Relaxed point defects in DyLiOF2 (Cmcm)

Each is one defect in a periodic cell, named by the atoms that it adds and removes. Nearby atoms may have rearranged, and its site needn't be the most stable one. Unless it was free, the lattice is the bulk crystal's, which may come from another functional.

Ca in place of one Li atom (CaDy18F36Li17O18, charge +1), loosely relaxed in r2SCAN:
90
Lattice="-5.7445 -7.9254 0 5.7445 -7.9254 0 0 0 11.4683" pbc="T T T"
Dy -0.003 -12.996 0.957
O -1.924 -11.936 0.955
O 1.923 -11.939 0.955
F -2.076 -9.32 0.955
F 2.076 -9.32 0.956
Li -3.935 -8.708 0.956
Ca 0 -8.729 0.952
Li 3.935 -8.708 0.956
F -3.81 -6.793 0.954
F 3.815 -6.793 0.954
F 0.001 -6.607 0.976
Dy -1.918 -5.092 0.956
Dy 1.923 -5.096 0.956
O 0.004 -3.985 0.956
F 0 -1.352 0.956
F 0.003 -14.43 2.847
O 0.004 -11.723 2.869
Dy -1.975 -10.764 2.935
Dy 1.982 -10.761 2.936
F -3.85 -9.065 2.882
F 3.85 -9.064 2.883
Li -3.826 -7.136 2.867
Li 3.83 -7.135 2.867
F -1.876 -6.597 2.863
F 1.879 -6.596 2.863
O -1.9 -3.925 2.886
O 1.899 -3.922 2.887
Dy -0.004 -2.808 2.89
Li 0.001 -6.981 3.033
F -0.001 -8.969 3.057
Dy -0.003 -13.057 4.782
O -1.925 -12.001 4.786
O 1.924 -12.004 4.786
F -1.951 -9.319 4.804
F 1.949 -9.318 4.804
Li -3.858 -8.719 4.792
Li 3.858 -8.719 4.792
F -3.84 -6.818 4.77
F 0.002 -6.799 4.847
F 3.844 -6.818 4.77
Dy -1.909 -5.154 4.807
Dy 1.914 -5.159 4.807
O 0.004 -4.072 4.791
F 0.001 -1.384 4.784
Li 0.001 -8.724 4.865
F 0.003 -14.471 6.693
O 0.004 -11.798 6.689
Dy -1.918 -10.735 6.69
Dy 1.925 -10.731 6.689
F -3.855 -9.057 6.691
F 3.855 -9.056 6.69
F 0 -9.047 6.688
Li -3.847 -7.149 6.69
Li 0.002 -7.131 6.687
Li 3.851 -7.148 6.69
F -1.937 -6.585 6.688
F 1.941 -6.585 6.688
O -1.917 -3.901 6.692
O 1.916 -3.898 6.692
Dy -0.004 -2.806 6.688
Li 0 -8.726 8.509
F 0.002 -6.801 8.526
Dy -0.003 -13.058 8.597
O -1.925 -12.002 8.595
O 1.924 -12.004 8.594
F -1.95 -9.319 8.575
F 1.95 -9.319 8.575
Li -3.858 -8.72 8.588
Li 3.857 -8.721 8.588
F -3.833 -6.818 8.613
F 3.837 -6.819 8.613
Dy -1.91 -5.157 8.573
Dy 1.915 -5.161 8.573
O 0.004 -4.072 8.589
F -0.001 -1.386 8.596
F 0.001 -8.971 10.317
Li 0.002 -6.984 10.335
Dy -1.977 -10.764 10.443
Dy 1.982 -10.761 10.444
F 0.003 -14.43 10.53
O 0.003 -11.724 10.511
F -3.851 -9.067 10.497
F 3.85 -9.066 10.498
Li -3.826 -7.138 10.514
Li 3.829 -7.138 10.514
F -1.861 -6.6 10.524
F 1.865 -6.6 10.525
O -1.9 -3.927 10.491
O 1.9 -3.925 10.491
Dy -0.002 -2.81 10.493

Ca in place of one Li atom (CaDy18F36Li17O18, charge -1), loosely relaxed in r2SCAN:
90
Lattice="-5.7445 -7.9254 0 5.7445 -7.9254 0 0 0 11.4683" pbc="T T T"
Dy -0.004 -12.895 0.957
O -1.997 -12.023 0.956
O 1.997 -12.025 0.956
F -2.173 -9.229 0.954
F 2.167 -9.224 0.955
Li -3.958 -8.676 0.956
Ca -0.005 -8.746 0.954
Li 3.953 -8.678 0.956
F -3.771 -6.798 0.955
F 3.777 -6.799 0.955
F 0.006 -6.553 0.963
Dy -1.867 -5.084 0.956
Dy 1.873 -5.084 0.956
O 0.002 -3.915 0.955
F -0.001 -1.317 0.956
Dy -1.856 -10.769 2.831
Dy 1.857 -10.763 2.831
Li -3.86 -7.119 2.847
Li 3.865 -7.119 2.847
F 0.003 -14.521 2.861
F -3.889 -9.027 2.898
F 3.887 -9.027 2.898
F -1.857 -6.567 2.879
F 1.865 -6.567 2.881
O -1.915 -3.877 2.882
O 1.914 -3.876 2.884
Dy 0 -2.763 2.889
O 0.002 -11.937 2.998
Li 0.004 -6.989 3.042
F -0.001 -8.938 3.095
Dy 0 -13.108 4.815
O -1.917 -12.001 4.806
O 1.919 -12.002 4.804
F -1.927 -9.32 4.792
F 1.925 -9.319 4.793
Li -3.811 -8.73 4.772
Li 3.81 -8.73 4.772
F -3.806 -6.822 4.778
F 3.813 -6.823 4.779
Dy -1.922 -5.105 4.783
Dy 1.926 -5.106 4.782
O 0.002 -4.035 4.779
F 0 -1.358 4.823
Li -0.001 -8.714 4.882
F 0.003 -6.779 4.855
F 0.004 -14.565 6.691
O 0.002 -11.82 6.69
Dy -1.916 -10.747 6.69
Dy 1.919 -10.745 6.69
F -3.812 -9.048 6.69
F -0.002 -9.037 6.689
F 3.812 -9.048 6.689
Li -3.805 -7.156 6.69
Li 3.81 -7.156 6.69
Li 0.002 -7.088 6.689
F -1.925 -6.552 6.69
F 1.93 -6.551 6.69
O -1.903 -3.872 6.691
O 1.904 -3.871 6.691
Dy 0 -2.786 6.69
Li -0.001 -8.715 8.496
F 0.002 -6.78 8.523
Dy 0 -13.108 8.565
O -1.916 -12.002 8.574
O 1.919 -12.003 8.576
F -1.927 -9.322 8.588
F 1.926 -9.32 8.587
Li -3.81 -8.731 8.608
Li 3.809 -8.731 8.608
F -3.803 -6.823 8.603
F 3.81 -6.824 8.602
Dy -1.922 -5.105 8.597
Dy 1.927 -5.106 8.597
O 0.002 -4.036 8.602
F -0.001 -1.358 8.557
F -0.001 -8.943 10.282
Li 0.005 -6.989 10.334
O 0.002 -11.939 10.382
F 0.004 -14.522 10.516
Dy -1.856 -10.771 10.55
Dy 1.858 -10.765 10.549
F -3.89 -9.028 10.481
F 3.889 -9.029 10.482
Li -3.86 -7.12 10.533
Li 3.867 -7.121 10.532
F -1.852 -6.568 10.503
F 1.86 -6.568 10.501
O -1.915 -3.879 10.497
O 1.914 -3.878 10.496
Dy 0 -2.765 10.491

Ca in place of one Li atom (CaDy18F36Li17O18, atomic moments summing to 0.6 μB), loosely relaxed in r2SCAN:
90
Lattice="-5.7445 -7.9254 0 5.7445 -7.9254 0 0 0 11.4683" pbc="T T T"
Dy 0 -12.963 0.956
O -1.95 -11.976 0.956
O 1.951 -11.975 0.956
F -2.139 -9.259 0.956
F 2.132 -9.255 0.956
Li -3.944 -8.688 0.956
Ca -0.005 -8.729 0.955
Li 3.939 -8.69 0.956
F -3.793 -6.788 0.955
F 3.799 -6.788 0.955
F 0.005 -6.56 0.96
Dy -1.895 -5.079 0.956
Dy 1.899 -5.081 0.956
O 0.003 -3.94 0.956
F -0.002 -1.325 0.957
F 0.003 -14.493 2.848
O 0.002 -11.862 2.944
Dy -1.911 -10.77 2.886
Dy 1.914 -10.768 2.886
F -3.873 -9.041 2.895
F 3.87 -9.042 2.894
Li -3.851 -7.128 2.856
Li 3.856 -7.128 2.856
F -1.86 -6.573 2.869
F 1.867 -6.572 2.871
O -1.911 -3.887 2.883
O 1.912 -3.887 2.882
Dy 0 -2.776 2.892
Li 0.004 -6.982 3.04
F 0 -8.958 3.079
Dy 0.001 -13.083 4.795
O -1.921 -11.996 4.796
O 1.925 -11.996 4.797
F -1.936 -9.317 4.794
F 1.935 -9.316 4.795
Li -3.828 -8.722 4.781
Li 3.827 -8.721 4.781
F -3.821 -6.815 4.771
F 3.827 -6.815 4.772
Dy -1.918 -5.125 4.791
Dy 1.921 -5.124 4.792
O 0.001 -4.049 4.784
F -0.001 -1.365 4.808
Li 0 -8.715 4.875
F 0.003 -6.785 4.853
F 0.004 -14.521 6.69
O 0.003 -11.812 6.69
Dy -1.918 -10.737 6.689
Dy 1.921 -10.735 6.689
F -3.827 -9.047 6.69
F -0.001 -9.04 6.69
F 3.827 -9.048 6.69
Li -3.824 -7.149 6.69
Li 0.002 -7.103 6.689
Li 3.83 -7.149 6.69
F -1.933 -6.561 6.689
F 1.938 -6.561 6.689
O -1.906 -3.882 6.69
O 1.906 -3.881 6.691
Dy 0.001 -2.785 6.689
Li -0.001 -8.716 8.503
F 0.003 -6.786 8.525
Dy 0 -13.085 8.584
O -1.922 -11.996 8.584
O 1.924 -11.996 8.583
F -1.936 -9.318 8.585
F 1.935 -9.317 8.584
Li -3.828 -8.722 8.599
Li 3.827 -8.722 8.599
F -3.819 -6.815 8.609
F 3.825 -6.816 8.608
Dy -1.917 -5.126 8.589
Dy 1.922 -5.127 8.588
O 0.003 -4.049 8.596
F -0.001 -1.366 8.571
F 0.001 -8.96 10.3
Li 0.004 -6.982 10.337
O 0.002 -11.862 10.436
F 0.003 -14.493 10.531
Dy -1.911 -10.77 10.494
Dy 1.914 -10.767 10.494
F -3.874 -9.042 10.486
F 3.871 -9.042 10.486
Li -3.852 -7.129 10.524
Li 3.857 -7.129 10.524
F -1.857 -6.573 10.513
F 1.864 -6.573 10.511
O -1.911 -3.888 10.497
O 1.912 -3.887 10.497
Dy -0.001 -2.776 10.489

Ca in place of one Li atom (CaDy18F36Li17O18, charge +1), relaxed in HSE06:
90
Lattice="-5.7445 -7.9254 0 5.7445 -7.9254 0 0 0 11.4683" pbc="T T T"
Dy -0.001 -12.994 0.955
O -1.924 -11.944 0.955
O 1.925 -11.946 0.955
F -2.062 -9.334 0.952
F 2.06 -9.334 0.953
Li -3.929 -8.712 0.955
Ca -0.001 -8.715 0.954
Li 3.928 -8.712 0.955
F -3.802 -6.797 0.952
F 3.809 -6.796 0.953
F 0.001 -6.603 0.974
Dy -1.913 -5.085 0.956
Dy 1.916 -5.086 0.957
O 0.002 -3.985 0.953
F 0 -1.357 0.953
F 0.004 -14.415 2.849
O 0.002 -11.723 2.865
Dy -1.981 -10.778 2.938
Dy 1.984 -10.778 2.937
F -3.851 -9.067 2.883
F 3.85 -9.068 2.883
Li -3.825 -7.14 2.867
Li 3.829 -7.14 2.867
F -1.873 -6.577 2.868
F 1.878 -6.577 2.867
O -1.896 -3.924 2.887
O 1.898 -3.922 2.887
Dy 0.001 -2.813 2.885
Li 0.002 -6.972 3.045
F -0.002 -8.96 3.055
Dy 0 -13.051 4.781
O -1.923 -12.004 4.786
O 1.924 -12.006 4.786
F -1.952 -9.341 4.805
F 1.949 -9.341 4.805
Li -3.859 -8.719 4.793
Li 3.858 -8.719 4.792
F -3.839 -6.817 4.771
F 3.845 -6.817 4.77
Dy -1.909 -5.145 4.811
Dy 1.912 -5.146 4.811
O 0.002 -4.068 4.79
F 0 -1.404 4.786
Li 0 -8.722 4.865
F 0.002 -6.794 4.854
F 0.003 -14.453 6.693
O 0.001 -11.799 6.689
Dy -1.923 -10.745 6.689
Dy 1.926 -10.745 6.689
F -3.859 -9.058 6.689
F 3.858 -9.058 6.688
F -0.002 -9.048 6.688
Li -3.846 -7.15 6.69
Li 3.851 -7.15 6.69
Li 0.002 -7.132 6.688
F -1.937 -6.565 6.687
F 1.942 -6.564 6.687
O -1.915 -3.897 6.689
O 1.916 -3.895 6.689
Dy 0 -2.817 6.69
Li -0.001 -8.724 8.511
F 0.002 -6.795 8.523
Dy 0 -13.05 8.601
O -1.922 -12.004 8.595
O 1.924 -12.006 8.595
F -1.951 -9.341 8.578
F 1.95 -9.342 8.577
Li -3.858 -8.72 8.587
Li 3.856 -8.72 8.587
F -3.831 -6.817 8.614
F 3.837 -6.817 8.614
Dy -1.909 -5.144 8.567
Dy 1.912 -5.146 8.567
O 0.002 -4.069 8.592
F -0.001 -1.403 8.595
F -0.001 -8.961 10.322
Li 0.002 -6.975 10.326
Dy -1.98 -10.78 10.443
Dy 1.984 -10.778 10.443
F 0.004 -14.416 10.531
O 0.002 -11.722 10.517
F -3.851 -9.07 10.495
F 3.849 -9.069 10.496
Li -3.825 -7.142 10.514
Li 3.829 -7.142 10.513
F -1.86 -6.579 10.521
F 1.864 -6.578 10.522
O -1.897 -3.926 10.492
O 1.898 -3.924 10.492
Dy -0.001 -2.815 10.493

Ca in place of one Li atom (CaDy18F36Li17O18, atomic moments summing to 0.5 μB), relaxed in HSE06:
90
Lattice="-5.7445 -7.9254 0 5.7445 -7.9254 0 0 0 11.4683" pbc="T T T"
Dy 0.001 -12.945 0.954
O -1.954 -11.983 0.953
O 1.957 -11.982 0.953
F -2.142 -9.273 0.952
F 2.134 -9.27 0.953
Li -3.946 -8.689 0.955
Ca -0.005 -8.736 0.957
Li 3.94 -8.69 0.955
F -3.788 -6.789 0.954
F 3.796 -6.79 0.954
F 0.004 -6.567 0.959
Dy -1.892 -5.074 0.956
Dy 1.894 -5.075 0.956
O 0.001 -3.948 0.954
F -0.002 -1.338 0.953
F 0.004 -14.476 2.85
O 0.002 -11.862 2.95
Dy -1.913 -10.785 2.882
Dy 1.915 -10.782 2.881
F -3.881 -9.043 2.897
F 3.877 -9.044 2.897
Li -3.85 -7.131 2.857
Li 3.857 -7.131 2.857
F -1.858 -6.553 2.874
F 1.866 -6.552 2.875
O -1.907 -3.89 2.881
O 1.908 -3.889 2.881
Dy 0.001 -2.78 2.887
F -0.001 -8.951 3.082
Li 0.004 -6.975 3.052
Dy 0.001 -13.077 4.796
O -1.919 -11.998 4.797
O 1.921 -11.999 4.796
F -1.938 -9.339 4.798
F 1.936 -9.338 4.799
Li -3.829 -8.72 4.782
Li 3.828 -8.72 4.782
F -3.818 -6.813 4.773
F 3.827 -6.813 4.773
Dy -1.917 -5.11 4.795
Dy 1.92 -5.111 4.795
O 0.002 -4.046 4.78
F -0.001 -1.386 4.814
Li -0.001 -8.711 4.877
F 0.003 -6.778 4.86
F 0.004 -14.503 6.689
O 0.001 -11.812 6.689
Dy -1.919 -10.749 6.69
Dy 1.922 -10.749 6.69
F 3.828 -9.05 6.689
F -3.829 -9.05 6.689
F -0.002 -9.038 6.69
Li -3.823 -7.151 6.69
Li 3.83 -7.151 6.69
Li 0.003 -7.101 6.691
F -1.933 -6.54 6.689
F 1.939 -6.539 6.689
O -1.906 -3.879 6.69
O 1.908 -3.877 6.689
Dy 0.001 -2.801 6.69
Li -0.001 -8.712 8.505
F 0.003 -6.779 8.523
Dy 0.001 -13.077 8.582
O -1.919 -11.998 8.584
O 1.922 -11.999 8.585
F -1.939 -9.338 8.586
F 1.936 -9.338 8.585
Li -3.829 -8.72 8.597
Li 3.827 -8.721 8.598
F -3.817 -6.813 8.609
F 3.825 -6.813 8.608
Dy -1.917 -5.11 8.585
Dy 1.919 -5.111 8.585
O 0.001 -4.046 8.601
F -0.001 -1.385 8.57
F -0.001 -8.952 10.3
Li 0.005 -6.976 10.329
O 0.001 -11.86 10.424
F 0.003 -14.476 10.531
Dy -1.913 -10.785 10.498
Dy 1.915 -10.783 10.498
F -3.882 -9.043 10.482
F 3.878 -9.044 10.483
Li -3.851 -7.131 10.523
Li 3.858 -7.132 10.523
F -1.855 -6.553 10.509
F 1.863 -6.552 10.508
O -1.907 -3.89 10.498
O 1.908 -3.889 10.498
Dy 0.001 -2.78 10.493

Ca in place of one Li atom (CaDy18F36Li17O18, charge -1), relaxed in HSE06:
90
Lattice="-5.7445 -7.9254 0 5.7445 -7.9254 0 0 0 11.4683" pbc="T T T"
Dy -0.002 -12.865 0.955
O -2.002 -12.028 0.953
O 2.005 -12.029 0.953
F -2.175 -9.24 0.952
F 2.169 -9.237 0.952
Ca -0.005 -8.765 0.956
Li -3.959 -8.68 0.955
Li 3.954 -8.681 0.955
F -3.762 -6.805 0.954
F 3.77 -6.804 0.954
F 0.005 -6.573 0.962
Dy -1.866 -5.081 0.956
Dy 1.87 -5.082 0.955
O 0.002 -3.929 0.954
F -0.002 -1.333 0.954
Dy -1.86 -10.789 2.826
Dy 1.861 -10.786 2.826
Li -3.864 -7.122 2.847
Li 3.87 -7.122 2.847
F 0.004 -14.506 2.865
F -3.903 -9.027 2.901
F 3.9 -9.028 2.901
F -1.854 -6.548 2.882
F 1.863 -6.547 2.884
O -1.908 -3.879 2.881
O 1.908 -3.878 2.881
Dy 0 -2.769 2.891
O 0.001 -11.931 3.004
F -0.001 -8.927 3.093
Li 0.005 -6.98 3.056
Dy 0.001 -13.099 4.815
O -1.917 -12.006 4.808
O 1.92 -12.006 4.807
F -1.929 -9.34 4.793
F 1.926 -9.34 4.795
Li -3.811 -8.728 4.772
Li 3.809 -8.728 4.772
F -3.804 -6.821 4.779
F 3.813 -6.821 4.779
Dy -1.921 -5.092 4.784
Dy 1.924 -5.093 4.784
O 0.002 -4.033 4.782
F -0.001 -1.376 4.829
Li -0.001 -8.71 4.881
F 0.003 -6.771 4.862
F 0.004 -14.542 6.69
O 0.002 -11.822 6.689
Dy -1.917 -10.758 6.69
Dy 1.92 -10.757 6.69
F -3.811 -9.049 6.689
F -0.002 -9.033 6.69
F 3.81 -9.049 6.688
Li -3.803 -7.158 6.69
Li 3.81 -7.158 6.69
Li 0.003 -7.084 6.691
F -1.926 -6.531 6.688
F 1.933 -6.531 6.688
O -1.9 -3.868 6.689
O 1.902 -3.867 6.689
Dy 0.001 -2.793 6.69
Li -0.002 -8.711 8.5
F 0.003 -6.773 8.52
Dy 0.001 -13.099 8.566
O -1.918 -12.006 8.575
O 1.92 -12.005 8.575
F -1.93 -9.34 8.589
F 1.928 -9.339 8.588
Li -3.811 -8.728 8.607
Li 3.808 -8.729 8.607
F -3.801 -6.821 8.603
F 3.809 -6.822 8.603
Dy -1.921 -5.093 8.596
Dy 1.924 -5.094 8.596
O 0.002 -4.032 8.599
F -0.001 -1.376 8.554
F -0.001 -8.931 10.289
Li 0.005 -6.98 10.323
O 0.002 -11.928 10.373
F 0.004 -14.505 10.516
F -3.904 -9.028 10.477
F 3.901 -9.029 10.477
Li -3.864 -7.123 10.533
Li 3.871 -7.123 10.532
F -1.849 -6.549 10.502
F 1.857 -6.548 10.499
O -1.908 -3.879 10.499
O 1.908 -3.878 10.498
Dy 0 -2.768 10.488
Dy -1.861 -10.789 10.552
Dy 1.862 -10.786 10.552
